Relaxed surfaces of BaNa2O2 (P-3m1)

Miller indices refer to the conventional cell with roughly a = 3.9 Å, c = 6.5 Å. A slab's termination, or an adsorbate's site, needn't be the most stable one. Unless it was free, the lattice is the bulk crystal's, which may come from another functional.

A (0001) slab (2 Ba, 4 Na and 4 O atoms), relaxed in r2SCAN:
10
Lattice="3.9104 0 0 -1.9552 3.3865 0 0 0 26.9589" pbc="T T F"
Na 0 2.258 7.905
O 1.955 1.129 8.737
Ba 0 0 10.306
O 0 2.258 11.879
Na 1.955 1.129 12.709
Na 0 2.258 14.25
O 1.955 1.129 15.08
Ba 0 0 16.652
O 0 2.258 18.222
Na 1.955 1.129 19.054

A (01-11) slab (5 Ba, 10 Na and 10 O atoms), relaxed in r2SCAN:
25
Lattice="3.9104 0 0 -1.9552 7.1968 0 0 0 29.474" pbc="T T F"
Na 1.955 4.015 7.995
O 0 5.261 8.591
Ba 1.955 7.183 8.745
O 1.955 1.898 9.108
Na 0 3.162 9.672
Na 0 5.607 10.885
O 1.955 6.883 11.41
Ba 1.955 1.599 11.751
O 0 3.522 12.034
Na 1.955 4.782 12.598
Na 0 0.009 13.868
O 1.955 1.248 14.494
Ba 0 3.187 14.737
O 1.955 5.126 14.98
Na 0 6.365 15.606
Na 1.955 1.592 16.876
O 0 2.852 17.44
Ba 1.955 4.775 17.723
O 0 6.688 18.064
Na 0 0.767 18.589
Na 0 3.212 19.802
O 1.955 4.476 20.366
Ba 0 6.388 20.729
O 0 1.113 20.883
Na 1.955 2.359 21.479

A (01-13) slab (6 Ba, 12 Na and 12 O atoms), relaxed in r2SCAN:
30
Lattice="3.9104 0 0 -1.9552 11.9809 0 0 0 26.4592" pbc="T T F"
Na 0 3.204 8.003
O 1.955 1.825 8.28
Ba 0 0.067 8.687
O 0 10.26 9.506
Na 1.955 9.036 9.596
Na 1.955 5.896 9.678
O 0 4.647 9.878
Ba 1.955 2.822 10.632
O 0 1.033 11.259
Na 0 11.639 11.338
Na 0 8.899 11.449
O 1.955 7.517 11.456
Ba 0 5.751 12.32
O 1.955 4.008 13.123
Na 0 2.587 13.226
Na 1.955 11.772 13.233
O 0 10.35 13.336
Ba 1.955 8.607 14.14
Na 1.955 5.459 15.01
O 0 6.841 15.004
Na 1.955 2.719 15.121
O 0 1.345 15.2
Ba 0 11.536 15.827
O 1.955 9.712 16.581
Na 0 8.462 16.782
Na 0 5.322 16.863
O 1.955 4.099 16.954
Ba 0 2.311 17.772
O 1.955 0.553 18.179
Na 1.955 11.155 18.456

A (01-12) slab (6 Ba, 12 Na and 12 O atoms), relaxed in r2SCAN:
30
Lattice="3.9104 0 0 0 9.2843 0 0 0 28.1328" pbc="T T F"
Na 0 3.125 8.041
O 1.955 1.814 8.136
Ba 0 0 8.275
Na 0 6.195 8.589
O 1.955 7.423 8.754
O 0 4.408 10.112
Na 1.955 5.75 10.394
Ba 1.955 2.49 10.597
Na 1.955 8.49 10.805
O 0 0.56 10.922
O 1.955 6.827 12.561
Na 0 8.215 12.672
Ba 0 4.929 12.924
Na 0 1.637 13.109
O 1.955 3.051 13.328
O 0 0.017 14.805
Na 1.955 1.431 15.024
Ba 1.955 7.424 15.208
Na 1.955 4.137 15.461
O 0 5.525 15.572
O 1.955 2.508 17.211
Na 0 3.863 17.328
Ba 0 0.578 17.536
Na 0 6.602 17.739
O 1.955 7.945 18.021
O 0 4.929 19.378
Na 1.955 6.157 19.544
Ba 1.955 3.069 19.858
O 0 1.254 19.997
Na 1.955 9.227 20.092

A (0001) slab (3 Ba, 6 Na and 6 O atoms), relaxed in r2SCAN with the first 7 atoms held:
15
Lattice="3.9104 0 0 -1.9552 3.3865 0 0 0 33.3091" pbc="T T F"
Na 1.955 1.129 12.709
Na 0 2.258 14.25
O 1.955 1.129 15.081
Ba 0 0 16.655
O 0 2.258 18.228
Na 1.955 1.129 19.059
Na 0 2.258 20.6
Na 0 2.258 7.905
O 1.955 1.129 8.737
Ba 0 0 10.306
O 0 2.258 11.879
O 1.955 1.129 21.43
Ba 0 0 23.003
O 0 2.258 24.572
Na 1.955 1.129 25.404

A (01-11) slab (7 Ba, 14 Na and 14 O atoms), relaxed in r2SCAN with the first 11 atoms held:
35
Lattice="3.9104 0 0 -1.9552 7.1968 0 0 0 35.4503" pbc="T T F"
Ba 0 3.187 14.737
O 1.955 5.107 14.993
Na 0 6.371 15.598
Na 1.955 1.597 16.864
O 0 2.861 17.469
Ba 1.955 4.781 17.725
O 0 6.7 17.981
Na 0 0.768 18.586
Na 0 3.19 19.853
O 1.955 4.455 20.458
Ba 0 6.374 20.713
Na 1.955 4.016 8.001
O 0 5.264 8.594
Ba 1.955 7.183 8.747
O 1.955 1.899 9.111
Na 0 3.165 9.679
Na 0 5.608 10.892
O 1.955 6.879 11.415
Ba 1.955 1.597 11.751
O 0 3.524 12.037
Na 1.955 4.777 12.602
Na 0 0.005 13.87
O 1.955 1.252 14.482
O 0 1.113 20.969
Na 1.955 2.36 21.58
Na 1.955 4.784 22.848
O 0 6.037 23.413
Ba 0 0.768 23.699
O 1.955 2.683 24.035
Na 0 3.953 24.559
Na 0 6.397 25.771
O 0 0.466 26.34
Ba 1.955 2.378 26.704
O 0 4.298 26.856
Na 1.955 5.546 27.449
